Relaxed structures: Fm-3m Rb2Se(111) on Pm-3m BaSnO3(100)

3 cells of Rb2Se(111) on 5 of BaSnO3(100), with [10-1] along [011]; the film is strained by +3.2% and −0.7% in the plane and −1.1% along its normal. The learned potential PET-MAD placed the film on the substrate, for up to three pairs of terminations. DFT then relaxed up to 6 Å on each side of the interface, with the rest of the substrate held and the rest of the film rigid, and the same atoms of each slab alone.

The interface (25 Ba, 75 O, 24 Rb, 12 Se and 25 Sn atoms), relaxed in r2SCAN+rVV10:
161
Lattice="4.1233 4.1233 0 -12.3698 8.2465 0 0 0 50.4" pbc="T T F"
O -2.065 2.06 7.044
O 2.059 2.06 7.044
O -6.188 6.183 7.044
O -2.065 6.183 7.044
O -6.188 10.307 7.044
Ba -4.122 4.122 7.168
Ba 0.001 4.122 7.168
Ba -12.368 8.245 7.168
Ba -8.245 8.245 7.168
Ba -4.122 8.245 7.168
Sn -2.063 2.059 9.083
O 0 2.06 9.104
Sn 2.061 2.059 9.083
O -2.061 4.122 9.105
O 2.062 4.122 9.105
O -8.246 6.183 9.104
Sn -6.186 6.183 9.083
O -4.123 6.183 9.104
Sn -2.063 6.183 9.083
O 0 6.183 9.104
O -10.308 8.245 9.105
O -6.184 8.245 9.105
O -2.061 8.245 9.105
O -8.247 10.306 9.104
Sn -6.186 10.306 9.083
O -2.063 2.062 11.154
O 2.061 2.062 11.154
Ba -4.126 4.12 11.183
Ba -0.003 4.12 11.183
Ba 4.121 4.12 11.183
O -6.186 6.185 11.154
O -2.063 6.185 11.154
Ba -8.249 8.244 11.183
Ba -4.126 8.244 11.183
O -6.186 10.309 11.154
Sn -2.062 2.062 13.217
O 0 2.062 13.217
Sn 2.062 2.062 13.217
O -6.185 4.123 13.217
O -2.062 4.123 13.217
O 2.062 4.123 13.217
O -8.247 6.185 13.217
Sn -6.185 6.185 13.217
O -4.123 6.185 13.217
Sn -2.062 6.185 13.217
O 0 6.185 13.217
O -10.308 8.246 13.217
O -6.185 8.246 13.217
O -8.246 10.308 13.217
Sn -6.185 10.308 13.217
Ba 0 0 15.279
O -2.062 2.062 15.279
O 2.062 2.062 15.279
Ba -4.123 4.123 15.279
Ba 0 4.123 15.279
O -6.185 6.185 15.279
O -2.062 6.185 15.279
Ba -8.246 8.246 15.279
Ba -4.123 8.246 15.279
O -6.185 10.308 15.279
Sn -2.062 2.062 17.34
O 0 2.062 17.34
Sn 2.062 2.062 17.34
O -6.185 4.123 17.34
O -2.062 4.123 17.34
O 2.062 4.123 17.34
O -8.247 6.185 17.34
Sn -6.185 6.185 17.34
O -4.123 6.185 17.34
Sn -2.062 6.185 17.34
O 0 6.185 17.34
O -10.308 8.246 17.34
O -6.185 8.246 17.34
O -8.246 10.308 17.34
Sn -6.185 10.308 17.34
Ba 0 0 19.402
O -2.062 2.062 19.402
O 2.062 2.062 19.402
Ba -4.123 4.123 19.402
Ba 0 4.123 19.402
O -6.185 6.185 19.402
O -2.062 6.185 19.402
Ba -8.246 8.246 19.402
Ba -4.123 8.246 19.402
O -6.185 10.308 19.402
Sn 2.057 2.067 21.436
Sn -6.179 6.18 21.425
O -10.297 8.243 21.446
O -8.242 10.298 21.446
Sn -6.189 10.313 21.443
Sn -2.062 2.063 21.5
O 0.004 2.051 21.475
O -2.065 4.125 21.485
O 2.074 4.12 21.475
O -8.252 6.19 21.471
O -4.124 6.202 21.461
Sn -2.057 6.182 21.493
O -0.001 6.189 21.484
O -2.078 8.248 21.461
O -6.189 8.253 21.472
Ba -0.05 0.051 23.518
O -6.221 6.221 23.455
Ba -4.076 8.2 23.492
Ba -8.254 8.256 23.474
O -10.223 10.224 23.474
O -6.209 10.335 23.529
O -2.044 2.045 23.583
Ba -4.068 4.069 23.589
Ba -0.046 4.17 23.634
O -2.103 6.229 23.585
Sn -6.188 6.189 25.419
O 0.047 2.001 25.506
Sn 2.039 2.085 25.457
O -2.096 4.125 25.522
O 2.123 4.078 25.507
O 0 6.222 25.522
Sn -6.203 10.329 25.529
O -6.229 4.178 25.598
O -8.246 6.243 25.632
O -4.176 6.229 25.597
O -6.242 8.248 25.63
Sn -2.029 6.155 25.746
O -10.287 8.266 25.731
O -8.264 10.289 25.729
Sn -2.04 2.042 25.76
Rb -4.226 8.345 27.446
Rb -4.1 4.104 27.565
Rb -8.294 8.298 27.697
Rb -8.034 12.156 27.835
Se -1.938 1.939 28.373
Se -2.235 6.363 28.603
Se -5.931 10.059 29.484
Rb -0.104 4.228 29.625
Rb -6.192 6.157 29.82
Rb -1.564 1.555 31.899
Rb -2.938 7.052 31.899
Rb -8.436 8.427 31.899
Se -0.635 4.745 33.021
Se -6.132 6.12 33.021
Se -7.507 11.617 33.021
Rb 1.672 2.438 34.145
Rb -3.826 3.813 34.145
Rb -5.2 9.311 34.145
Rb -0.647 4.762 36.465
Rb -6.145 6.136 36.465
Rb -7.52 11.634 36.465
Se 1.656 2.455 37.587
Se -3.842 3.829 37.587
Se -5.216 9.327 37.587
Rb -1.535 1.522 38.711
Rb -2.909 7.02 38.711
Rb -8.407 8.394 38.711
Rb 1.62 2.493 41.016
Rb -3.877 3.867 41.016
Rb -5.252 9.365 41.016
Se -1.577 1.566 42.196
Se -2.951 7.064 42.196
Se -8.449 8.438 42.196
Rb -0.653 4.763 43.343
Rb -6.151 6.138 43.343
Rb -7.525 11.635 43.343

The strained slab of Fm-3m Rb2Se(111) alone (24 Rb and 12 Se atoms), relaxed in r2SCAN+rVV10:
36
Lattice="4.1233 4.1233 0 -12.3698 8.2465 0 0 0 30.24" pbc="T T F"
Rb 1.595 2.501 7.148
Rb -5.273 9.377 7.146
Rb -3.895 3.88 7.152
Se -1.603 1.576 8.256
Se -2.971 7.081 8.255
Se -8.474 8.452 8.254
Rb -0.672 4.771 9.413
Rb -6.165 6.152 9.411
Rb -7.543 11.644 9.413
Rb -1.628 1.627 11.723
Rb -3.003 7.125 11.723
Rb -8.5 8.5 11.723
Se -0.699 4.818 12.845
Se -6.197 6.193 12.845
Se -7.571 11.69 12.845
Rb 1.608 2.511 13.969
Rb -3.89 3.886 13.969
Rb -5.264 9.383 13.969
Rb -0.712 4.835 16.289
Rb -6.21 6.209 16.289
Rb -7.584 11.707 16.289
Se 1.592 2.528 17.411
Se -3.906 3.902 17.411
Se -5.281 9.4 17.411
Rb -1.599 1.595 18.535
Rb -2.974 7.093 18.535
Rb -8.471 8.467 18.535
Rb 1.556 2.566 20.84
Rb -3.942 3.94 20.84
Rb -5.316 9.438 20.84
Se -1.641 1.639 22.02
Se -3.016 7.137 22.02
Se -8.513 8.511 22.02
Rb -0.718 4.836 23.166
Rb -6.215 6.21 23.166
Rb -7.59 11.708 23.166

The interface (25 Ba, 75 O, 24 Rb, 12 Se and 25 Sn atoms), relaxed in r2SCAN+rVV10:
161
Lattice="4.1233 4.1233 0 -12.3698 8.2465 0 0 0 50.4" pbc="T T F"
Sn -2.063 2.06 6.722
O -0.001 2.059 6.703
Sn 2.06 2.06 6.722
O -6.182 4.121 6.703
O -2.059 4.122 6.703
O 2.064 4.122 6.703
O -8.248 6.182 6.703
Sn -6.187 6.184 6.722
O -4.124 6.182 6.703
Sn -2.063 6.184 6.722
O -0.001 6.182 6.703
O -10.306 8.245 6.703
O -6.182 8.245 6.703
O -8.248 10.306 6.703
Sn -6.187 10.307 6.722
O -2.062 2.061 8.748
O 2.062 2.061 8.748
Ba -4.125 4.12 8.694
Ba -0.002 4.12 8.694
Ba 4.122 4.12 8.694
O -6.185 6.184 8.748
O -2.062 6.184 8.748
Ba -8.248 8.243 8.694
Ba -4.125 8.243 8.694
O -6.185 10.307 8.748
Sn -2.061 2.06 10.81
O 0.001 2.061 10.804
O -6.183 4.122 10.805
O -2.059 4.122 10.805
O 2.064 4.122 10.805
O -8.246 6.184 10.804
Sn -6.184 6.183 10.81
O -4.123 6.185 10.804
Sn -2.061 6.183 10.81
O 0.001 6.184 10.804
O -10.306 8.245 10.805
O -6.183 8.245 10.805
Sn -10.307 10.306 10.81
O -8.246 10.308 10.804
Sn -6.184 10.306 10.81
Ba 0 0 12.865
O -2.062 2.062 12.865
O 2.062 2.062 12.865
Ba -4.123 4.123 12.865
Ba 0 4.123 12.865
O -6.185 6.185 12.865
O -2.062 6.185 12.865
Ba -8.246 8.246 12.865
Ba -4.123 8.246 12.865
O -6.185 10.308 12.865
Sn -2.062 2.062 14.926
O 0 2.062 14.926
Sn 2.062 2.062 14.926
O -6.185 4.123 14.926
O -2.062 4.123 14.926
O 2.062 4.123 14.926
O -8.247 6.185 14.926
Sn -6.185 6.185 14.926
O -4.123 6.185 14.926
Sn -2.062 6.185 14.926
O 0 6.185 14.926
O -10.308 8.246 14.926
O -6.185 8.246 14.926
O -8.246 10.308 14.926
Sn -6.185 10.308 14.926
Ba 0 0 16.988
O -2.062 2.062 16.988
O 2.062 2.062 16.988
Ba -4.123 4.123 16.988
Ba 0 4.123 16.988
O -6.185 6.185 16.988
O -2.062 6.185 16.988
Ba -8.246 8.246 16.988
Ba -4.123 8.246 16.988
O -6.185 10.308 16.988
Sn -2.062 2.062 19.049
O 0 2.062 19.049
Sn 2.062 2.062 19.049
O -6.185 4.123 19.049
O -2.062 4.123 19.049
O 2.062 4.123 19.049
O -8.247 6.185 19.049
Sn -6.185 6.185 19.049
O -4.123 6.185 19.049
Sn -2.062 6.185 19.049
O 0 6.185 19.049
O -10.308 8.246 19.049
O -6.185 8.246 19.049
O -8.246 10.308 19.049
Sn -6.185 10.308 19.049
O -2.041 2.045 21.112
O 2.034 2.069 21.115
Ba -4.11 4.133 21.085
Ba -0.004 4.112 21.081
Ba 4.106 4.111 21.095
O -6.175 6.197 21.106
O -2.072 6.196 21.105
Ba -8.253 8.247 21.088
Ba -4.113 8.263 21.079
O -6.183 10.299 21.11
O 0.006 6.172 23.075
O -10.323 8.224 23.114
O -6.166 8.262 23.142
Sn -2.093 2.046 23.19
O -0.037 2.026 23.198
O -2.063 4.128 23.165
O 2.015 4.088 23.213
O -6.145 4.169 23.154
O -8.227 6.203 23.185
Sn -6.143 6.224 23.175
O -4.086 6.237 23.165
Sn -2.027 6.219 23.175
Sn -10.343 10.257 23.197
O -8.281 10.289 23.159
Sn -6.209 10.311 23.184
Ba -0.066 4.057 25.047
Ba -4.051 4.244 25.116
Ba -8.239 8.185 25.104
Ba -4.024 8.374 25.055
O -2.162 2.071 25.237
Ba 3.97 4.019 25.151
O -6.114 6.244 25.232
O -1.964 6.235 25.197
O -10.344 10.198 25.246
O -6.221 10.307 25.206
Rb 0.455 6.07 27.804
Rb -5.454 7.11 27.873
Rb -10.489 9.114 27.864
Se 2.822 3.93 28.806
Se -2.971 5.009 28.814
Se -8.472 6.448 28.795
Rb -2.07 8.183 29.909
Rb -7.407 9.729 29.911
Rb -0.5 2.929 29.952
Rb 2.583 3.787 32.236
Rb -2.914 5.161 32.236
Rb -8.412 6.536 32.236
Se -0.611 2.854 33.358
Se -6.108 4.229 33.358
Se -7.483 9.726 33.358
Rb 0.322 6.045 34.482
Rb -5.176 7.419 34.482
Rb -10.674 8.794 34.482
Rb -0.624 2.87 36.802
Rb -6.121 4.245 36.802
Rb -7.496 9.743 36.802
Se 0.306 6.061 37.924
Se -5.192 7.436 37.924
Se -10.69 8.81 37.924
Rb 2.612 3.754 39.048
Rb -2.885 5.129 39.048
Rb -8.383 6.503 39.048
Rb 0.27 6.099 41.353
Rb -5.228 7.474 41.353
Rb -10.726 8.848 41.353
Se 2.57 3.798 42.533
Se -2.927 5.173 42.533
Se -8.425 6.547 42.533
Rb -0.629 2.872 43.679
Rb -6.127 4.246 43.679
Rb -7.501 9.744 43.679
